Relaxed point defects in Sr3Ba5Ca8Si8 (Pm)

Each is one defect in a periodic cell, named by the atoms that it adds and removes. Nearby atoms may have rearranged, and its site needn't be the most stable one. Unless it was free, the lattice is the bulk crystal's, which may come from another functional.

Si in place of one Ba atom (Ba9Ca16Si17Sr6, charge +1, atomic moments summing to 0.3 μB), loosely relaxed in r2SCAN+rVV10:
48
Lattice="-8.3373 0 -9.0908 8.3706 0 -9.0923 8.354 -10.0032 -0.0008" pbc="T T T"
Sr 8.024 -7.521 -15.286
Sr -0.299 -2.583 -15.296
Si 10.583 -9.708 -14.702
Si 2.353 -4.996 -14.599
Ca 5.416 -9.991 -14.23
Ca 5.423 -4.997 -14.245
Ca 3.024 -2.409 -13.014
Ca 2.974 -7.512 -12.895
Si -2.277 -2.551 -12.779
Si 6.078 -2.375 -12.821
Si 6.041 -7.514 -12.589
Ba 0.136 -4.88 -12.134
Sr 8.528 -9.882 -11.978
Ba 8.511 -5.04 -12.039
Ba 4.501 0.001 -10.797
Ba 4.37 -9.928 -10.491
Ba 4.384 -5.063 -10.503
Si 10.221 -7.515 -10.083
Si 1.963 -2.483 -10.144
Ca -1.083 -2.494 -9.861
Ca 7.247 -2.476 -9.855
Ca -1.035 -7.531 -9.723
Ca 7.103 -7.496 -9.583
Si 2.093 -7.486 -9.36
Ca 1.313 -0.027 -8.464
Ca 9.646 -4.955 -8.45
Ca -7.161 -0.108 -8.372
Ca 1.193 -4.882 -8.347
Si 6.712 -4.852 -8.18
Si -1.627 -0.121 -8.18
Si 14.887 -9.999 -8.085
Si -1.813 -4.994 -8.103
Ba 12.395 -7.495 -7.503
Ba -4.249 -2.559 -7.505
Ba 4.103 -2.444 -7.459
Si 2.827 -7.517 -6.953
Sr 8.346 -7.531 -6.199
Sr -0.309 -2.39 -6.246
Ca 5.3 -5.516 -5.675
Ca 5.289 -9.565 -5.644
Si 2.267 -5.339 -5.641
Si 2.283 -0.007 -5.461
Ca 3.02 -2.527 -3.888
Ca 3.023 -7.529 -3.803
Si 6.297 -7.543 -3.564
Sr 0.095 -0.154 -3.102
Ba 4.516 -5.019 -1.722
Si 1.914 -2.485 -1.053

Si in place of one Ba atom (Ba9Ca16Si17Sr6, charge -1, atomic moments summing to 0.3 μB), loosely relaxed in r2SCAN+rVV10:
48
Lattice="-8.3373 0 -9.0908 8.3706 0 -9.0923 8.354 -10.0032 -0.0008" pbc="T T T"
Sr 8.306 -7.511 -15.288
Sr -0.16 -2.305 -15.257
Si 10.63 -9.95 -14.575
Si 2.403 -5.01 -14.547
Ca 5.384 -9.923 -14.433
Ca 5.489 -5.004 -14.274
Ca 2.95 -7.551 -13.024
Ca 2.963 -2.451 -13.026
Si -2.112 -2.333 -12.81
Si 6.11 -7.534 -12.704
Si 6.103 -2.467 -12.702
Ba 8.48 -4.991 -12.223
Sr 8.56 -9.955 -12.086
Ba 0.17 -4.985 -12.116
Ba 4.444 -9.983 -10.811
Ba 4.456 -0.017 -10.818
Ba 4.34 -5.013 -10.748
Si 11.276 -5.004 -10.389
Si 1.913 -7.59 -10.081
Si 1.917 -2.429 -10.102
Si 10.151 -7.214 -9.987
Ca -1.155 -7.428 -9.843
Ca -1.157 -2.57 -9.844
Ca 7.11 -7.448 -9.739
Ca 7.106 -2.577 -9.749
Ca 1.263 -4.993 -8.469
Ca 9.652 -9.941 -8.436
Ca -7.067 -0.063 -8.43
Si 14.952 -9.972 -8.198
Si -1.748 -0.033 -8.197
Si 6.417 -4.999 -8.066
Ca 9.358 -5.005 -8.1
Si -1.633 -4.991 -7.952
Ba 12.502 -7.223 -7.677
Ba -4.231 -2.787 -7.687
Ba 3.989 -7.502 -7.336
Ba 3.978 -2.515 -7.337
Sr 8.173 -7.717 -6.171
Sr -0.059 -2.497 -6.19
Si 2.367 -5.015 -5.648
Si 2.246 -0.076 -5.459
Ca -2.977 -0.087 -5.339
Ca 5.565 -5.01 -5.127
Si 6.241 -7.671 -3.709
Ca 3.215 -7.09 -3.573
Ca 3.201 -2.912 -3.595
Sr 0.187 -0.077 -2.975
Si 1.756 -2.784 -0.917

Si in place of one Ba atom (Ba9Ca16Si17Sr6, charge -3, atomic moments summing to 0.3 μB), loosely relaxed in r2SCAN+rVV10:
48
Lattice="-8.3373 0 -9.0908 8.3706 0 -9.0923 8.354 -10.0032 -0.0008" pbc="T T T"
Sr -0.102 -2.458 -15.391
Sr 8.359 -7.468 -15.095
Si 2.336 -5.112 -14.661
Si 2.253 -0.109 -14.615
Ca 5.451 -9.925 -14.445
Ca 5.478 -5.092 -14.263
Ca 2.986 -7.601 -13.019
Ca 2.951 -2.572 -13.017
Si -2.086 -2.369 -12.938
Si 6.105 -7.571 -12.675
Si 6.072 -2.527 -12.735
Ba 0.214 -5.007 -12.103
Ba 8.667 -4.948 -12.034
Sr 0.231 -0.07 -12.043
Ba 12.599 -9.979 -10.891
Ba 4.398 -5.113 -10.686
Ba -4.014 -0.122 -10.717
Si 1.93 -7.557 -10.072
Si 1.86 -2.581 -10.145
Si 10.054 -7.722 -10.002
Ca -1.592 -2.867 -9.886
Ca 7.119 -7.598 -9.765
Ca -1.16 -7.438 -9.793
Ca 7.075 -2.513 -9.825
Ca 9.626 -5.056 -8.506
Ca 1.163 -9.939 -8.393
Ca 1.256 -5.027 -8.438
Ca 1.133 -0.179 -8.443
Si 14.844 -9.981 -8.25
Si 6.581 -5.015 -8.141
Si -1.875 -0.144 -8.137
Si -1.601 -5.111 -7.84
Ba 12.425 -7.293 -7.726
Ba -4.355 -2.63 -7.466
Ba 3.997 -2.502 -7.463
Ba 3.959 -7.568 -7.165
Sr 8.262 -7.632 -6.285
Sr -0.165 -2.603 -6.191
Si 2.413 -5 -5.595
Si 2.247 -0.087 -5.495
Ca -2.967 -0.085 -5.267
Ca 5.591 -4.979 -5.248
Ca 3.137 -2.644 -3.88
Si 6.264 -7.599 -3.719
Ca 3.497 -6.478 -2.977
Sr 0.167 -0.033 -2.975
Si 3.481 -3.912 -1.261
Si 1.679 -2.386 -0.994

Si in place of one Ba atom (Ba9Ca16Si17Sr6, charge -5, atomic moments summing to 0.3 μB), loosely relaxed in r2SCAN+rVV10:
48
Lattice="-8.3373 0 -9.0908 8.3706 0 -9.0923 8.354 -10.0032 -0.0008" pbc="T T T"
Sr -0.233 -2.458 -15.561
Sr 8.179 -7.439 -15.004
Si 2.288 -5.007 -14.56
Si 10.498 -9.902 -14.472
Ca -3.093 -0.151 -14.304
Ca 5.897 -5.01 -13.945
Ca 2.853 -7.544 -12.931
Ca 2.855 -2.453 -12.938
Ca 11.072 -7.4 -12.8
Si 5.821 -7.754 -12.735
Si -2.269 -2.537 -12.696
Si 5.828 -2.262 -12.747
Ba 0.132 -4.979 -12.069
Sr 0.076 -0.161 -11.995
Ca 7.806 -3.224 -10.734
Ba 4.414 -9.959 -10.626
Ca 7.741 -6.857 -10.63
Ba 4.285 -4.99 -10.607
Ba 4.423 -0.055 -10.608
Si 1.764 -7.499 -10.079
Si 1.78 -2.501 -10.082
Si 10.473 -7.702 -9.764
Ca -1.257 -7.453 -9.659
Ca -1.249 -2.544 -9.661
Ca 1.189 -4.996 -8.374
Ca 9.723 -4.994 -8.404
Ca 1.147 -9.903 -8.341
Ca 1.162 -0.099 -8.338
Si 6.684 -5.006 -8.206
Si 14.869 -9.912 -7.987
Si -1.854 -4.984 -7.999
Si -1.843 -0.049 -8.02
Ba 4.037 -7.376 -7.586
Ba 4.028 -2.621 -7.562
Ba 12.469 -7.445 -7.201
Ba -4.265 -2.525 -7.183
Sr 8.123 -7.541 -6.457
Sr -0.186 -2.564 -5.925
Si 2.416 -5.002 -5.581
Si 2.106 -0.101 -5.366
Ca 5.473 -5.008 -5.259
Ca 5.278 -9.842 -5.208
Si 0.665 -5.006 -3.852
Ca 2.691 -2.61 -3.723
Si 6.075 -7.453 -3.588
Sr 8.417 -9.856 -2.888
Ba 4.186 -4.995 -1.692
Si 2.101 -2.315 -0.667

Si in place of one Sr atom (Ba10Ca16Si17Sr5, charge +2), loosely relaxed in r2SCAN+rVV10:
48
Lattice="-8.3373 0 -9.0908 8.3706 0 -9.0923 8.354 -10.0032 -0.0008" pbc="T T T"
Sr 8.183 -7.521 -15.239
Sr -0.036 -2.363 -15.203
Si 10.634 -9.996 -14.6
Si 2.55 -4.833 -14.551
Ca 5.553 -4.951 -14.293
Ca -2.854 -0.027 -14.28
Ca 2.814 -7.518 -13.175
Ca 3.036 -2.445 -12.877
Si 6.108 -7.509 -12.697
Si -2.181 -2.453 -12.64
Si 6.198 -2.463 -12.623
Ba 0.207 -5.015 -12.274
Sr 8.688 -9.988 -12.005
Ba 8.659 -5.007 -12.006
Ba 4.356 -9.912 -10.777
Ba 4.377 -5.098 -10.78
Ba 4.362 -0.076 -10.655
Si 1.793 -7.527 -10.238
Si 10.396 -7.521 -10.128
Si 1.87 -2.363 -9.993
Ca 7.301 -7.516 -9.853
Ca -1.147 -7.505 -9.818
Ca -1.092 -2.431 -9.764
Ca 7.286 -2.548 -9.743
Ca 1.18 -4.965 -8.506
Ca -7.169 -0.004 -8.517
Ca 9.548 -9.684 -8.107
Ca 9.527 -5.339 -8.058
Si -1.785 -4.96 -8.128
Si 6.567 -0.006 -8.114
Si 6.532 -9.619 -7.905
Si 6.514 -5.395 -7.933
Ba 3.684 -7.509 -7.493
Ba 12.527 -7.493 -7.432
Ba -4.4 -2.525 -7.422
Ba 3.958 -2.445 -7.435
Si 6.867 -7.504 -6.608
Sr -0.053 -2.558 -6.144
Si 2.322 -4.998 -5.559
Si 2.442 -0.155 -5.434
Ca 5.41 -4.883 -5.246
Ca -2.941 -0.104 -5.236
Si 6.287 -7.513 -4.222
Ca 3.034 -7.508 -3.92
Ca 3.008 -2.513 -3.796
Sr 8.557 -9.991 -3.138
Ba 4.351 -4.902 -1.556
Si 1.877 -2.575 -0.896

Si in place of one Sr atom (Ba10Ca16Si17Sr5, charge -2), relaxed in r2SCAN+rVV10:
48
Lattice="-8.3373 0 -9.0908 8.3706 0 -9.0923 8.354 -10.0032 -0.0008" pbc="T T T"
Sr 8.174 -7.566 -15.162
Sr -0.103 -2.337 -15.086
Si 10.803 -9.885 -14.815
Si 2.309 -4.918 -14.631
Ca 5.375 -4.871 -14.325
Ca -2.84 -0.013 -14.187
Ca 2.886 -7.463 -12.985
Ca 2.806 -2.326 -12.971
Si 5.944 -7.403 -12.809
Si 6.065 -2.428 -12.611
Si -2.247 -2.525 -12.438
Ba 0.193 -4.952 -12.046
Si 0.064 -1.57 -11.972
Ba 8.487 -5.005 -11.897
Ca 7.855 -8.76 -10.924
Ba 12.703 -9.925 -10.718
Ba 4.539 -5.086 -10.707
Ba 4.395 -9.918 -10.608
Si 1.861 -7.488 -10.087
Si 1.685 -2.493 -10.102
Si 10.38 -7.426 -9.974
Ca -1.173 -7.47 -9.75
Ca 7.188 -2.386 -9.676
Ca -1.261 -2.447 -9.503
Ca 9.566 -9.979 -8.371
Ca 1.189 -9.926 -8.419
Ca 1.174 -5.038 -8.35
Ca 9.47 -4.937 -8.358
Si 6.587 -9.951 -8.008
Si 14.856 -9.92 -8.03
Si -1.799 -5.019 -8.012
Si 6.495 -4.763 -7.96
Ba 3.914 -2.46 -7.551
Ba 4.146 -7.452 -7.537
Ba -4.425 -2.403 -7.455
Ba 12.38 -7.471 -7.325
Sr 8.032 -7.453 -6.382
Sr -0.143 -2.464 -6.034
Si 2.291 -0.038 -5.453
Si 2.294 -4.939 -5.45
Ca 5.426 -9.976 -5.217
Ca 5.395 -4.957 -5.183
Ca 2.907 -7.533 -3.885
Ca 2.999 -2.448 -3.77
Si 6.093 -7.497 -3.612
Sr 8.537 -9.936 -2.969
Ba 4.367 -5.011 -1.521
Si 1.818 -2.431 -0.97

Si in place of one Sr atom (Ba10Ca16Si17Sr5, charge -4), relaxed in r2SCAN+rVV10:
48
Lattice="-8.3373 0 -9.0908 8.3706 0 -9.0923 8.354 -10.0032 -0.0008" pbc="T T T"
Sr -0.221 -2.485 -15.232
Si 2.547 -0.038 -14.966
Sr 8.286 -8.021 -14.586
Si 2.213 -4.877 -14.506
Ca 5.405 -4.955 -14.281
Ca -3.064 -0.059 -14.222
Ca 2.712 -7.491 -12.972
Ca 2.766 -2.254 -12.916
Si -2.438 -2.598 -12.849
Si 5.698 -7.486 -12.702
Si 6.095 -2.478 -12.724
Ba 8.602 -5.208 -12.034
Ba 0.068 -4.946 -11.832
Si 9.44 -8.85 -11.469
Ba 4.293 -5.014 -10.779
Ca -0.606 -1.324 -10.774
Ba -4.132 -0.022 -10.686
Ba 4.301 -0.034 -10.708
Si 1.733 -7.604 -10.119
Ca 7.231 -7.708 -9.986
Si 10.513 -7.372 -9.902
Si 1.965 -2.704 -9.874
Ca 7.149 -2.578 -9.814
Ca -1.272 -7.628 -9.619
Ca 9.678 -9.924 -8.54
Ca -7.248 -0.033 -8.457
Ca 9.559 -4.959 -8.334
Ca 1.067 -5.263 -8.246
Si 6.548 -5.086 -8.174
Si 6.602 -10.001 -8.145
Si -1.89 -5.105 -8.03
Si 6.476 -0.128 -7.983
Ba 4.012 -7.578 -7.601
Ba -4.267 -2.498 -7.569
Ba 3.979 -2.61 -7.381
Ba 12.45 -7.463 -7.224
Sr -0.245 -2.484 -6.57
Sr 8.122 -7.557 -6.286
Si 2.331 -5.151 -5.495
Si 2.143 -0.055 -5.489
Ca 5.428 -5.125 -5.29
Ca -2.872 -0.048 -5.285
Ca 3.11 -7.633 -3.935
Ca 2.791 -2.586 -3.911
Si 6.196 -7.574 -3.623
Sr 0.103 -0.059 -2.987
Ba 4.499 -4.899 -1.588
Si 1.786 -2.532 -1.016

Si in place of one Sr atom (Ba10Ca16Si17Sr5, charge -6), relaxed in r2SCAN+rVV10:
48
Lattice="-8.3373 0 -9.0908 8.3706 0 -9.0923 8.354 -10.0032 -0.0008" pbc="T T T"
Sr -0.026 -2.346 -15.293
Sr 8.255 -7.516 -15.225
Si 10.607 -9.913 -14.587
Si 2.598 -4.709 -14.559
Ca 5.543 -4.967 -14.389
Ca -2.816 -0.005 -14.36
Ca 2.494 -7.492 -13.408
Ca 3.141 -2.295 -12.987
Si 6.169 -7.493 -12.762
Si -2.126 -2.563 -12.817
Si 6.243 -2.379 -12.831
Ba 0.18 -5.078 -12.222
Ba 8.579 -4.979 -11.721
Sr 0.279 -0.015 -11.748
Ba 4.282 -9.992 -11.025
Ba 4.295 -5.027 -10.998
Ba 12.736 -9.888 -10.605
Si 1.937 -7.514 -10.169
Si 1.897 -2.537 -10.157
Si 10.053 -7.555 -9.965
Ca -1.113 -7.528 -9.784
Ca -1.091 -2.58 -9.841
Ca 7.23 -2.371 -9.84
Ca 7.007 -7.536 -9.729
Ca 1.306 -9.948 -8.51
Ca 1.322 -5.037 -8.483
Si 6.289 -4.801 -8.42
Si -2.091 -0.2 -8.435
Si 15.004 -9.98 -8.083
Si -1.678 -5.023 -8.112
Ba 12.416 -7.474 -7.668
Ba -4.408 -2.588 -7.632
Ba 3.98 -2.405 -7.573
Ca 9.001 -9.354 -7.517
Ca 9.026 -5.693 -7.519
Ba 4.146 -7.524 -7.43
Sr -0.045 -2.648 -6.195
Si 2.304 -5.095 -5.529
Ca 5.67 -9.894 -5.397
Ca 5.676 -5.137 -5.408
Si 2.559 -0.276 -5.422
Si 7.706 -7.55 -5.295
Ca 3.117 -2.695 -3.888
Ca 2.923 -7.517 -3.819
Si 5.973 -7.528 -3.505
Sr 8.571 -9.95 -3.176
Ba 4.389 -5.152 -1.486
Si 1.86 -2.377 -1.089

Si in place of one Sr atom (Ba10Ca16Si17Sr5, charge +1, atomic moments summing to 0.3 μB), loosely relaxed in r2SCAN+rVV10:
48
Lattice="-8.3373 0 -9.0908 8.3706 0 -9.0923 8.354 -10.0032 -0.0008" pbc="T T T"
Sr 8.208 -7.523 -15.247
Sr -0.034 -2.373 -15.215
Si 10.617 -9.991 -14.586
Si 2.562 -4.833 -14.532
Ca 5.558 -4.948 -14.3
Ca -2.847 -0.034 -14.288
Ca 2.82 -7.512 -13.168
Ca 3.031 -2.431 -12.887
Si 6.115 -7.511 -12.706
Si -2.181 -2.467 -12.653
Si 6.198 -2.455 -12.632
Ba 0.209 -5.012 -12.265
Sr 8.681 -9.989 -11.971
Ba 8.661 -5.004 -11.969
Ba 4.341 -9.927 -10.795
Ba 4.365 -5.075 -10.803
Ba 4.341 -0.072 -10.654
Si 1.814 -7.523 -10.225
Si 10.382 -7.524 -10.12
Si 1.868 -2.379 -10.001
Ca -1.132 -7.507 -9.838
Ca 7.271 -7.512 -9.83
Ca -1.092 -2.415 -9.753
Ca 7.295 -2.549 -9.74
Ca 1.2 -9.993 -8.512
Ca 1.196 -4.982 -8.502
Si -1.78 -4.968 -8.139
Si 6.57 0 -8.123
Si 6.468 -9.692 -7.966
Ca 9.473 -9.604 -8.025
Ca 9.461 -5.431 -7.974
Si 6.465 -5.308 -7.987
Ba 3.774 -7.5 -7.484
Ba 3.937 -2.443 -7.454
Ba 12.525 -7.489 -7.439
Ba -4.42 -2.527 -7.431
Si 7.071 -7.506 -6.641
Sr -0.041 -2.565 -6.138
Si 2.299 -5.003 -5.543
Si 2.457 -0.156 -5.417
Ca 5.405 -4.905 -5.266
Ca -2.947 -0.09 -5.258
Si 6.294 -7.519 -4.211
Ca 3.029 -7.505 -3.923
Ca 3.004 -2.525 -3.804
Sr 8.551 -9.987 -3.147
Ba 4.329 -4.911 -1.551
Si 1.886 -2.559 -0.903

Si in place of one Sr atom (Ba10Ca16Si17Sr5, charge -1, atomic moments summing to 0.3 μB), relaxed in r2SCAN+rVV10:
48
Lattice="-8.3373 0 -9.0908 8.3706 0 -9.0923 8.354 -10.0032 -0.0008" pbc="T T T"
Sr 8.152 -7.554 -15.186
Sr -0.077 -2.353 -15.1
Si 10.746 -9.903 -14.744
Si 2.315 -4.939 -14.649
Ca 5.388 -4.895 -14.323
Ca 5.502 -10 -14.232
Ca 2.908 -7.461 -12.992
Ca 2.869 -2.392 -12.972
Si 5.969 -7.426 -12.807
Si 6.062 -2.432 -12.608
Si -2.192 -2.439 -12.402
Ba 0.209 -5.05 -12.068
Si 0.144 -1.771 -12.013
Ba 8.487 -5.009 -11.891
Ca 7.919 -8.873 -11.035
Ba 12.686 -9.916 -10.739
Ba 4.603 -5.139 -10.682
Ba 4.38 -9.859 -10.59
Si 1.872 -7.456 -10.063
Si 1.629 -2.418 -10.118
Si 10.357 -7.43 -9.984
Ca -1.183 -7.469 -9.738
Ca 7.197 -2.381 -9.678
Ca -1.289 -2.449 -9.485
Ca 1.184 -9.923 -8.411
Ca 9.461 -4.935 -8.372
Ca 9.537 -9.942 -8.312
Ca 1.164 -5.006 -8.344
Si 14.849 -9.912 -8.051
Si 6.555 -9.94 -8.013
Si -1.801 -5.013 -8.015
Si 6.491 -4.737 -7.926
Ba 3.905 -2.445 -7.59
Ba 4.125 -7.418 -7.496
Ba -4.438 -2.416 -7.443
Ba 12.37 -7.464 -7.346
Sr 7.999 -7.412 -6.389
Sr -0.153 -2.473 -6.026
Si 2.307 -4.902 -5.444
Si 2.299 -0.041 -5.44
Ca 5.42 -9.981 -5.212
Ca 5.4 -4.904 -5.171
Ca 2.908 -7.506 -3.876
Ca 2.987 -2.428 -3.758
Si 6.074 -7.474 -3.624
Sr 8.534 -9.945 -2.967
Ba 4.356 -5.016 -1.516
Si 1.827 -2.42 -0.964

Si in place of one Sr atom (Ba10Ca16Si17Sr5, charge -3, atomic moments summing to 0.3 μB), relaxed in r2SCAN+rVV10:
48
Lattice="-8.3373 0 -9.0908 8.3706 0 -9.0923 8.354 -10.0032 -0.0008" pbc="T T T"
Sr -0.205 -2.48 -15.205
Si 2.499 -0.058 -14.841
Sr 8.28 -7.947 -14.671
Si 2.224 -4.932 -14.53
Ca 5.409 -4.98 -14.283
Ca -3.027 -0.056 -14.233
Ca 2.755 -7.51 -12.959
Si -2.44 -2.6 -12.856
Ca 2.836 -2.371 -12.944
Si 5.751 -7.498 -12.685
Si 6.105 -2.489 -12.718
Ba 8.574 -5.167 -12.057
Ba 0.071 -4.958 -11.853
Si 9.306 -8.75 -11.536
Ca -0.613 -1.324 -10.812
Ba 4.316 -5.044 -10.745
Ba 4.31 -0.052 -10.716
Ba -4.115 -0.034 -10.708
Si 1.765 -7.609 -10.094
Ca 7.165 -7.666 -9.911
Si 10.46 -7.388 -9.948
Si 1.976 -2.661 -9.929
Ca 7.168 -2.592 -9.795
Ca -1.231 -7.626 -9.618
Ca 9.625 -9.925 -8.541
Ca -7.221 -0.049 -8.421
Ca 1.073 -5.213 -8.277
Ca 9.564 -4.969 -8.346
Si 6.56 -5.094 -8.155
Si -1.784 -0.007 -8.136
Si -1.884 -5.124 -8.019
Si 6.485 -0.125 -8.008
Ba 3.985 -7.595 -7.573
Ba -4.256 -2.502 -7.564
Ba 3.976 -2.589 -7.384
Ba 12.436 -7.488 -7.261
Sr -0.265 -2.482 -6.542
Sr 8.132 -7.56 -6.236
Si 2.323 -5.133 -5.525
Si 2.154 -0.049 -5.501
Ca 5.429 -5.116 -5.292
Ca -2.888 -0.044 -5.263
Ca 3.094 -7.575 -3.925
Ca 2.798 -2.589 -3.92
Si 6.169 -7.573 -3.594
Sr 0.111 -0.072 -2.98
Ba 4.529 -4.884 -1.594
Si 1.808 -2.531 -1.009

Si in place of one Sr atom (Ba10Ca16Si17Sr5, charge -5, atomic moments summing to 0.3 μB), loosely relaxed in r2SCAN+rVV10:
48
Lattice="-8.3373 0 -9.0908 8.3706 0 -9.0923 8.354 -10.0032 -0.0008" pbc="T T T"
Sr -0.037 -2.351 -15.305
Sr 8.261 -7.516 -15.243
Si 10.606 -9.935 -14.591
Si 2.615 -4.752 -14.568
Ca 5.567 -4.967 -14.374
Ca -2.799 -0.021 -14.344
Ca 2.51 -7.495 -13.341
Ca 3.128 -2.322 -12.991
Si 6.185 -7.5 -12.764
Si -2.135 -2.571 -12.812
Si 6.245 -2.376 -12.832
Ba 0.186 -5.073 -12.236
Sr 0.274 -0.022 -11.77
Ba 8.581 -4.975 -11.733
Ba 4.289 -9.976 -11.017
Ba 4.302 -5.034 -10.996
Ba 12.702 -9.877 -10.615
Si 1.925 -7.515 -10.163
Si 1.91 -2.545 -10.168
Si 10.081 -7.545 -9.945
Ca -1.142 -7.528 -9.781
Ca 7.015 -7.536 -9.758
Ca -1.081 -2.576 -9.842
Ca 7.244 -2.371 -9.846
Ca 1.305 -9.947 -8.512
Ca 1.318 -5.041 -8.49
Si 6.29 -4.794 -8.421
Si -2.092 -0.201 -8.437
Si 15 -9.986 -8.082
Si -1.687 -5.013 -8.113
Ba 12.5 -7.51 -7.575
Ba -4.395 -2.55 -7.587
Ba 3.976 -2.437 -7.562
Ca 8.977 -9.345 -7.517
Ca 9.002 -5.697 -7.514
Ba 4.167 -7.513 -7.426
Sr -0.054 -2.644 -6.213
Si 2.301 -5.08 -5.53
Ca 5.663 -9.9 -5.399
Ca 5.658 -5.121 -5.403
Si 2.564 -0.233 -5.444
Si 7.69 -7.554 -5.287
Ca 2.895 -7.515 -3.851
Ca 3.096 -2.659 -3.903
Si 5.965 -7.526 -3.527
Sr 8.558 -9.95 -3.19
Ba 4.355 -5.139 -1.509
Si 1.888 -2.394 -1.079

Si in place of one Ca atom (Ba10Ca15Si17Sr6, charge +2), loosely relaxed in r2SCAN+rVV10:
48
Lattice="-8.3373 0 -9.0908 8.3706 0 -9.0923 8.354 -10.0032 -0.0008" pbc="T T T"
Sr 8.243 -7.62 -15.392
Sr -0.101 -2.392 -15.378
Si 2.14 -0.005 -14.865
Si 2.34 -5.029 -14.595
Ca 5.459 -5.001 -14.364
Ca 5.45 -10.001 -14.293
Ca 2.95 -2.498 -12.991
Ca 2.965 -7.564 -12.937
Si 6.109 -7.53 -12.706
Si -2.245 -2.474 -12.716
Si 6.068 -2.457 -12.692
Ba 8.49 -5.02 -12.067
Ba 0.141 -4.935 -12.076
Sr 0.141 -0.003 -12.069
Ba 4.421 -5.021 -10.724
Ba -3.986 -0.005 -10.62
Ba 4.444 -0.006 -10.635
Si 10.262 -7.505 -10.085
Si 1.91 -2.511 -10.083
Si 1.759 -7.872 -9.861
Ca -1.17 -7.507 -9.771
Ca -1.143 -2.475 -9.755
Ca 7.184 -2.507 -9.775
Ca 7.202 -7.532 -9.744
Si -7.271 -0.017 -8.573
Ca 1.175 -4.98 -8.356
Ca 9.537 -5.012 -8.36
Ca 1.218 0.001 -8.432
Si 6.885 -0.002 -8.16
Si 6.569 -9.996 -8.069
Si -1.809 -4.985 -8.128
Si 6.541 -5 -8.132
Ba 3.95 -7.612 -7.437
Ba 12.367 -7.451 -7.429
Ba 4.005 -2.554 -7.421
Ba -4.403 -2.392 -7.448
Sr 8.16 -7.562 -6.156
Sr -0.185 -2.454 -6.154
Si 2.319 -4.974 -5.506
Si 2.29 -0.003 -5.5
Ca 5.442 -5.014 -5.274
Ca 5.476 -9.997 -5.228
Ca 2.93 -7.506 -3.896
Ca 2.951 -2.439 -3.844
Si 6.059 -7.529 -3.585
Sr 0.173 -0.001 -2.876
Ba 4.416 -4.987 -1.632
Si 1.741 -2.158 -0.768

Si in place of one Ca atom (Ba10Ca15Si17Sr6, charge -2), relaxed in r2SCAN+rVV10:
48
Lattice="-8.3373 0 -9.0908 8.3706 0 -9.0923 8.354 -10.0032 -0.0008" pbc="T T T"
Sr 8.186 -7.515 -15.221
Sr -0.256 -2.479 -15.239
Si 2.38 -4.919 -14.558
Si 10.671 -9.752 -14.507
Ca 5.465 -4.994 -14.287
Ca -2.917 -0.01 -14.273
Ca 2.881 -7.509 -12.895
Ca 2.992 -2.393 -12.929
Si -2.335 -2.564 -12.782
Si 6.076 -2.429 -12.771
Si 6.057 -7.523 -12.644
Ba 0.214 -4.958 -12.053
Sr 8.655 -9.659 -12.005
Ba 8.663 -5.3 -11.984
Ba 12.469 -9.472 -11.104
Ba 4.397 -4.957 -10.716
Ba -3.984 -0.048 -10.724
Si 1.881 -2.469 -10.07
Si 1.956 -7.538 -9.971
Ca -1.18 -2.518 -9.879
Ca 7.165 -2.451 -9.877
Ca -1.064 -7.528 -9.735
Ca 7.107 -7.516 -9.602
Si 10.068 -7.519 -9.617
Ca 1.211 -4.975 -8.401
Ca -7.143 -0.033 -8.385
Ca 9.557 -4.906 -8.316
Ca 1.203 -0.091 -8.343
Si 14.889 -10.001 -8.089
Si -1.825 -5.003 -8.125
Si 6.535 -4.918 -8.1
Si -1.836 -0.077 -8.091
Ba -4.264 -2.576 -7.528
Ba 4.087 -2.43 -7.487
Ba 4.016 -7.522 -7.419
Ba 12.404 -7.51 -7.374
Sr 8.344 -7.542 -6.235
Sr -0.262 -2.505 -6.153
Si 2.354 -5.239 -5.504
Si 2.295 -0.068 -5.42
Ca 5.433 -5.205 -5.27
Ca 5.436 -9.856 -5.232
Si 2.543 -7.477 -4.403
Ca 2.928 -2.568 -3.842
Si 6.602 -7.54 -3.621
Sr 0.207 -0.003 -2.954
Ba 4.182 -5.458 -2.014
Si 1.848 -2.491 -0.976

Si in place of one Ca atom (Ba10Ca15Si17Sr6, charge -4), relaxed in r2SCAN+rVV10:
48
Lattice="-8.3373 0 -9.0908 8.3706 0 -9.0923 8.354 -10.0032 -0.0008" pbc="T T T"
Sr 8.19 -7.375 -15.307
Sr -0.174 -2.56 -15.192
Si 10.575 -9.921 -14.601
Si 2.263 -5.047 -14.516
Ca 5.351 -5.054 -14.268
Ca -2.888 -0.058 -14.335
Ca 3.021 -2.415 -13.165
Ca 3.008 -7.611 -12.983
Si 6.101 -2.465 -12.757
Si 6.128 -7.575 -12.712
Si -2.23 -2.496 -12.652
Sr 8.544 -9.989 -11.989
Ba 8.503 -5.025 -11.9
Ba 0.322 -5.037 -11.758
Ba 4.446 -0.018 -10.77
Ba 4.162 -4.857 -10.673
Ba -3.929 -0.006 -10.66
Si 2.016 -2.215 -10.374
Si 1.832 -7.859 -10.297
Si 10.154 -7.551 -10.007
Ca -1.073 -7.503 -9.721
Ca 7.117 -7.522 -9.682
Ca -1.005 -2.632 -9.708
Ca 7.178 -2.498 -9.74
Si 1.495 -3.943 -8.828
Ca -7.133 -0.061 -8.387
Ca 1.204 -0.109 -8.368
Ca 9.624 -5.03 -8.324
Si -1.76 -0.071 -8.152
Si -2.131 -5.085 -8.058
Si 6.533 -4.989 -8.072
Si 6.56 -0.01 -8.101
Ba 3.504 -6.896 -7.66
Ba 12.363 -7.602 -7.481
Ba -4.268 -2.574 -7.515
Ba 3.887 -2.573 -7.38
Sr -0.066 -2.898 -6.232
Sr 8.186 -7.518 -6.142
Si 2.29 -0.051 -5.497
Ca 5.397 -9.91 -5.401
Ca 5.471 -5.051 -5.148
Si 2.378 -5.011 -5.113
Ca 2.972 -7.567 -3.819
Ca 2.96 -2.462 -3.756
Si 6.141 -7.573 -3.597
Sr 0.162 -0.049 -3.008
Ba 4.357 -5.06 -1.676
Si 1.836 -2.553 -0.901
